Relaxed surfaces of TcGe6Cu49 (Pm)

Miller indices refer to the conventional cell with roughly a = 18.0 Å, b = 4.2 Å, c = 8.9 Å, beta = 90.1°. A slab's termination, or an adsorbate's site, needn't be the most stable one. Unless it was free, the lattice is the bulk crystal's, which may come from another functional.

A (001) slab (49 Cu, 6 Ge and 1 Tc atoms), relaxed in RPBE with the first 28 atoms held:
56
Lattice="4.2661 0 0 0 18.4346 0 0 0 22.2148" pbc="T T F"
Ge 0 15.757 5.855
Ge 0 2.524 6.145
Cu 0 5.228 6.208
Cu 0 7.878 6.19
Cu 0 10.512 6.174
Cu 0 13.147 6.157
Tc 0 18.307 6.264
Cu 2.133 6.568 6.825
Cu 2.133 9.192 6.788
Cu 2.133 11.802 6.794
Cu 2.133 14.417 6.785
Cu 2.133 16.976 6.783
Cu 2.133 1.267 6.862
Cu 2.133 3.909 6.853
Cu 0 6.637 8.348
Cu 0 9.222 8.323
Cu 0 11.811 8.321
Cu 0 14.445 8.325
Cu 0 4.035 8.39
Cu 0 1.434 8.471
Ge 0 17.219 8.472
Cu 2.133 5.329 9.124
Cu 2.133 7.933 9.106
Cu 2.133 10.517 9.092
Cu 2.133 13.121 9.079
Cu 2.133 0.067 9.154
Cu 2.133 2.736 9.195
Cu 2.133 15.725 9.153
Cu 0 5.336 10.62
Cu 0 7.949 10.586
Cu 0 10.551 10.569
Cu 0 13.175 10.573
Cu 0 15.812 10.623
Cu 0 0.072 10.701
Cu 0 2.708 10.686
Cu 2.133 6.632 11.325
Cu 2.133 9.249 11.339
Cu 2.133 11.869 11.298
Cu 2.133 14.466 11.324
Cu 2.133 17.145 11.349
Cu 2.133 1.369 11.35
Cu 2.133 4.036 11.366
Cu 0 4.026 12.935
Cu 0 6.625 12.9
Cu 0 9.262 12.857
Cu 0 11.901 12.863
Cu 0 14.501 12.873
Cu 0 17.156 12.94
Cu 0 1.355 12.972
Cu 2.133 2.695 13.515
Cu 2.133 7.962 13.504
Cu 2.133 10.564 13.488
Cu 2.133 15.81 13.502
Ge 2.133 0.039 13.614
Ge 2.133 5.336 13.641
Ge 2.133 13.189 13.605

A (001) slab (49 Cu, 6 Ge and 1 Tc atoms), relaxed in RPBE with the first 28 atoms held:
56
Lattice="4.2661 0 0 0 18.4346 0 0 0 22.2148" pbc="T T F"
Ge 2.133 5.334 6.038
Ge 2.133 0.031 6.073
Cu 2.133 2.693 6.148
Ge 2.133 13.178 6.098
Cu 2.133 7.955 6.165
Cu 2.133 10.549 6.184
Cu 2.133 15.799 6.2
Cu 0 1.35 6.741
Cu 0 4.019 6.766
Cu 0 6.615 6.799
Cu 0 9.25 6.832
Cu 0 11.892 6.836
Cu 0 14.49 6.845
Cu 0 17.154 6.782
Cu 2.133 1.382 8.306
Cu 2.133 4.035 8.295
Cu 2.133 9.236 8.343
Cu 2.133 17.14 8.335
Cu 2.133 6.657 8.352
Cu 2.133 11.815 8.38
Cu 2.133 14.447 8.374
Cu 0 0.079 9.049
Cu 0 2.721 9.04
Cu 0 5.335 9.101
Cu 0 7.941 9.11
Cu 0 10.531 9.125
Cu 0 15.796 9.097
Cu 0 13.143 9.155
Cu 2.133 0.048 10.534
Cu 2.133 2.688 10.53
Cu 2.133 5.301 10.585
Cu 2.133 7.924 10.595
Cu 2.133 10.518 10.606
Cu 2.133 13.151 10.637
Cu 2.133 15.771 10.592
Cu 0 1.414 11.235
Cu 0 3.973 11.274
Cu 0 6.586 11.325
Cu 0 9.218 11.339
Ge 0 17.18 11.252
Cu 0 11.852 11.354
Cu 0 14.507 11.354
Cu 2.133 1.246 12.843
Cu 2.133 3.889 12.844
Cu 2.133 6.555 12.864
Cu 2.133 9.188 12.896
Cu 2.133 11.806 12.894
Cu 2.133 14.423 12.926
Cu 2.133 16.975 12.969
Tc 0 18.296 13.449
Cu 0 5.201 13.459
Cu 0 7.867 13.463
Cu 0 10.513 13.481
Cu 0 13.159 13.519
Ge 0 2.511 13.559
Ge 0 15.749 13.884

A (001) slab with H added as an adsorbate (98 Cu, 12 Ge, 1 H and 2 Tc atoms), relaxed in RPBE with the first 56 atoms held:
113
Lattice="8.5322 0 0 0 18.4346 0 0 0 22.2148" pbc="T T F"
Ge 2.133 5.334 6.038
Ge 6.399 5.334 6.038
Ge 2.133 0.031 6.073
Ge 6.399 0.031 6.073
Cu 2.133 2.693 6.148
Cu 6.399 2.693 6.148
Ge 2.133 13.178 6.098
Ge 6.399 13.178 6.098
Cu 2.133 7.955 6.165
Cu 6.399 7.955 6.165
Cu 2.133 10.549 6.184
Cu 6.399 10.549 6.184
Cu 2.133 15.799 6.2
Cu 6.399 15.799 6.2
Cu 0 1.35 6.741
Cu 4.266 1.35 6.741
Cu 0 4.019 6.766
Cu 4.266 4.019 6.766
Cu 0 6.615 6.799
Cu 4.266 6.615 6.799
Cu 0 9.25 6.832
Cu 4.266 9.25 6.832
Cu 0 11.892 6.836
Cu 4.266 11.892 6.836
Cu 0 14.49 6.845
Cu 4.266 14.49 6.845
Cu 0 17.154 6.782
Cu 4.266 17.154 6.782
Cu 2.133 1.382 8.306
Cu 6.399 1.382 8.306
Cu 2.133 4.035 8.295
Cu 6.399 4.035 8.295
Cu 2.133 9.236 8.343
Cu 6.399 9.236 8.343
Cu 2.133 17.14 8.335
Cu 6.399 17.14 8.335
Cu 2.133 6.657 8.352
Cu 6.399 6.657 8.352
Cu 2.133 11.815 8.38
Cu 6.399 11.815 8.38
Cu 2.133 14.447 8.374
Cu 6.399 14.447 8.374
Cu 0 0.079 9.049
Cu 4.266 0.079 9.049
Cu 0 2.721 9.04
Cu 4.266 2.721 9.04
Cu 0 5.335 9.101
Cu 4.266 5.335 9.101
Cu 0 7.941 9.11
Cu 4.266 7.941 9.11
Cu 0 10.531 9.125
Cu 4.266 10.531 9.125
Cu 0 15.796 9.097
Cu 4.266 15.796 9.097
Cu 0 13.143 9.155
Cu 4.266 13.143 9.155
Cu 2.134 0.055 10.534
Cu 2.131 2.692 10.529
Cu 6.399 2.691 10.529
Cu 6.411 0.039 10.558
Cu 2.132 5.306 10.587
Cu 6.4 5.306 10.586
Cu 2.132 7.928 10.598
Cu 6.398 7.927 10.599
Cu 2.131 10.526 10.611
Cu 6.397 10.524 10.611
Cu 2.129 13.157 10.641
Cu 6.397 13.152 10.636
Cu 2.127 15.776 10.59
Cu 6.398 15.769 10.592
Cu 0 1.408 11.244
Cu 4.262 1.418 11.233
Cu 4.266 3.982 11.271
Cu 8.531 3.974 11.276
Cu 4.265 6.591 11.322
Cu 8.531 6.59 11.324
Cu 4.264 9.224 11.338
Cu 8.53 9.225 11.339
Cu 4.263 11.856 11.35
Cu 4.257 14.507 11.35
Ge 0.023 17.168 11.278
Ge 4.26 17.177 11.255
Cu 8.529 11.86 11.353
Cu 8.526 14.509 11.353
Cu 2.128 1.264 12.83
Cu 6.386 1.299 12.825
Cu 2.129 3.895 12.854
Cu 6.393 3.91 12.853
Cu 2.129 6.564 12.865
Cu 6.396 6.565 12.866
Cu 2.13 9.2 12.894
Cu 6.396 9.199 12.895
Cu 2.127 11.821 12.893
Cu 6.395 11.815 12.895
Cu 6.385 14.427 12.928
Cu 2.123 14.452 12.941
Cu 2.126 17.012 12.941
Cu 6.4 16.979 12.948
Tc 4.287 18.317 13.445
Cu -0.001 5.21 13.459
Cu 4.259 5.217 13.457
Cu 4.262 7.878 13.459
Cu 8.529 7.878 13.459
Cu 4.261 10.52 13.476
Cu 8.529 10.52 13.478
Cu 4.254 13.166 13.514
Cu 8.528 13.172 13.52
Tc 8.508 18.343 13.532
Ge 4.254 2.545 13.552
Ge 8.526 2.542 13.577
Ge 4.255 15.77 13.868
Ge 8.51 15.774 13.879
H 1.063 18.275 14.789

A (001) slab with OH added as an adsorbate (98 Cu, 12 Ge, 1 H, 1 O and 2 Tc atoms), relaxed in RPBE with the first 56 atoms held:
114
Lattice="8.5322 0 0 0 18.4346 0 0 0 22.2148" pbc="T T F"
Ge 2.133 5.334 6.038
Ge 6.399 5.334 6.038
Ge 2.133 0.031 6.073
Ge 6.399 0.031 6.073
Cu 2.133 2.693 6.148
Cu 6.399 2.693 6.148
Ge 2.133 13.178 6.098
Ge 6.399 13.178 6.098
Cu 2.133 7.955 6.165
Cu 6.399 7.955 6.165
Cu 2.133 10.549 6.184
Cu 6.399 10.549 6.184
Cu 2.133 15.799 6.2
Cu 6.399 15.799 6.2
Cu 0 1.35 6.741
Cu 4.266 1.35 6.741
Cu 0 4.019 6.766
Cu 4.266 4.019 6.766
Cu 0 6.615 6.799
Cu 4.266 6.615 6.799
Cu 0 9.25 6.832
Cu 4.266 9.25 6.832
Cu 0 11.892 6.836
Cu 4.266 11.892 6.836
Cu 0 14.49 6.845
Cu 4.266 14.49 6.845
Cu 0 17.154 6.782
Cu 4.266 17.154 6.782
Cu 2.133 1.382 8.306
Cu 6.399 1.382 8.306
Cu 2.133 4.035 8.295
Cu 6.399 4.035 8.295
Cu 2.133 9.236 8.343
Cu 6.399 9.236 8.343
Cu 2.133 17.14 8.335
Cu 6.399 17.14 8.335
Cu 2.133 6.657 8.352
Cu 6.399 6.657 8.352
Cu 2.133 11.815 8.38
Cu 6.399 11.815 8.38
Cu 2.133 14.447 8.374
Cu 6.399 14.447 8.374
Cu 0 0.079 9.049
Cu 4.266 0.079 9.049
Cu 0 2.721 9.04
Cu 4.266 2.721 9.04
Cu 0 5.335 9.101
Cu 4.266 5.335 9.101
Cu 0 7.941 9.11
Cu 4.266 7.941 9.11
Cu 0 10.531 9.125
Cu 4.266 10.531 9.125
Cu 0 15.796 9.097
Cu 4.266 15.796 9.097
Cu 0 13.143 9.155
Cu 4.266 13.143 9.155
Cu 2.132 0.045 10.532
Cu 6.4 0.045 10.532
Cu 2.135 2.68 10.528
Cu 6.398 2.68 10.528
Cu 2.132 5.304 10.584
Cu 6.4 5.304 10.584
Cu 2.134 7.928 10.598
Cu 6.399 7.929 10.598
Cu 2.136 10.526 10.61
Cu 6.396 10.526 10.61
Cu 2.13 13.163 10.635
Cu 6.403 13.163 10.635
Cu 2.129 15.796 10.59
Cu 6.404 15.797 10.59
Cu 0 1.384 11.262
Cu 4.266 1.401 11.252
Cu 0 3.966 11.27
Cu 4.266 3.977 11.267
Cu 0 6.596 11.315
Cu 4.266 6.591 11.32
Cu 0 9.226 11.334
Cu 4.266 9.226 11.338
Cu 0 11.856 11.338
Cu 4.266 11.862 11.347
Cu 0 14.53 11.348
Cu 4.266 14.511 11.337
Ge 4.266 17.184 11.294
Ge 0 17.227 11.366
Cu 2.114 1.26 12.829
Cu 6.418 1.26 12.829
Cu 2.141 3.903 12.841
Cu 6.391 3.903 12.841
Cu 2.135 6.567 12.863
Cu 6.397 6.567 12.863
Cu 2.135 9.2 12.893
Cu 6.397 9.2 12.893
Cu 2.137 11.823 12.889
Cu 6.396 11.823 12.889
Cu 2.143 14.46 12.924
Cu 6.389 14.458 12.924
Cu 2.067 17.056 12.939
Cu 6.464 17.054 12.939
Cu 0 5.232 13.443
Ge 4.267 2.522 13.548
Ge -0.001 2.58 13.543
Cu 4.266 5.213 13.451
Cu 0 7.881 13.457
Cu 4.266 7.88 13.457
Cu 0 10.517 13.47
Cu 4.266 10.525 13.474
Cu 0 13.132 13.499
Cu 4.266 13.181 13.499
Tc 4.266 18.314 13.504
Tc 8.531 0.003 13.812
Ge 0 15.696 13.768
Ge 4.266 15.797 13.855
O 8.528 18.409 15.723
H 8.524 17.537 16.156

A (001) slab (98 Cu, 12 Ge and 2 Tc atoms), relaxed in RPBE with the first 56 atoms held:
112
Lattice="8.5322 0 0 0 18.4346 0 0 0 22.2148" pbc="T T F"
Ge 2.133 5.334 6.038
Ge 6.399 5.334 6.038
Ge 2.133 0.031 6.073
Ge 6.399 0.031 6.073
Cu 2.133 2.693 6.148
Cu 6.399 2.693 6.148
Ge 2.133 13.178 6.098
Ge 6.399 13.178 6.098
Cu 2.133 7.955 6.165
Cu 6.399 7.955 6.165
Cu 2.133 10.549 6.184
Cu 6.399 10.549 6.184
Cu 2.133 15.799 6.2
Cu 6.399 15.799 6.2
Cu 0 1.35 6.741
Cu 4.266 1.35 6.741
Cu 0 4.019 6.766
Cu 4.266 4.019 6.766
Cu 0 6.615 6.799
Cu 4.266 6.615 6.799
Cu 0 9.25 6.832
Cu 4.266 9.25 6.832
Cu 0 11.892 6.836
Cu 4.266 11.892 6.836
Cu 0 14.49 6.845
Cu 4.266 14.49 6.845
Cu 0 17.154 6.782
Cu 4.266 17.154 6.782
Cu 2.133 1.382 8.306
Cu 6.399 1.382 8.306
Cu 2.133 4.035 8.295
Cu 6.399 4.035 8.295
Cu 2.133 9.236 8.343
Cu 6.399 9.236 8.343
Cu 2.133 17.14 8.335
Cu 6.399 17.14 8.335
Cu 2.133 6.657 8.352
Cu 6.399 6.657 8.352
Cu 2.133 11.815 8.38
Cu 6.399 11.815 8.38
Cu 2.133 14.447 8.374
Cu 6.399 14.447 8.374
Cu 0 0.079 9.049
Cu 4.266 0.079 9.049
Cu 0 2.721 9.04
Cu 4.266 2.721 9.04
Cu 0 5.335 9.101
Cu 4.266 5.335 9.101
Cu 0 7.941 9.11
Cu 4.266 7.941 9.11
Cu 0 10.531 9.125
Cu 4.266 10.531 9.125
Cu 0 15.796 9.097
Cu 4.266 15.796 9.097
Cu 0 13.143 9.155
Cu 4.266 13.143 9.155
Cu 2.133 0.051 10.536
Cu 6.4 0.051 10.536
Cu 2.134 2.691 10.531
Cu 6.399 2.691 10.531
Cu 2.133 5.3 10.588
Cu 6.399 5.3 10.588
Cu 2.133 7.92 10.6
Cu 6.399 7.92 10.6
Cu 2.133 10.517 10.61
Cu 6.399 10.517 10.61
Cu 2.134 13.146 10.638
Cu 6.399 13.146 10.638
Cu 2.134 15.764 10.598
Cu 6.399 15.765 10.598
Cu 0 1.417 11.227
Cu 4.266 1.415 11.235
Ge 0 17.168 11.245
Ge 4.266 17.171 11.249
Cu 0 3.975 11.275
Cu 4.266 3.975 11.276
Cu 0 6.584 11.326
Cu 4.266 6.583 11.326
Cu 0 9.217 11.337
Cu 4.266 9.216 11.337
Cu 0 11.851 11.353
Cu 4.266 11.852 11.354
Cu 0 14.5 11.356
Cu 4.266 14.501 11.36
Cu 2.134 1.247 12.83
Cu 6.398 1.246 12.829
Cu 2.133 3.881 12.856
Cu 6.399 3.881 12.856
Cu 2.133 6.548 12.867
Cu 6.4 6.548 12.867
Cu 2.133 9.184 12.894
Cu 6.399 9.184 12.894
Cu 2.133 11.802 12.894
Cu 6.399 11.802 12.894
Cu 2.132 14.418 12.932
Cu 6.4 14.417 12.932
Cu 2.131 16.97 12.972
Cu 6.4 16.968 12.972
Tc 4.266 18.287 13.44
Tc 8.531 18.289 13.434
Cu 0 5.196 13.462
Cu 4.266 5.197 13.463
Cu 0 7.866 13.46
Cu 4.266 7.865 13.46
Cu 0 10.507 13.477
Cu 4.266 10.506 13.476
Cu 0 13.158 13.524
Cu 4.266 13.158 13.525
Ge -0.001 2.515 13.557
Ge 4.267 2.515 13.563
Ge 0 15.751 13.895
Ge 4.266 15.751 13.893
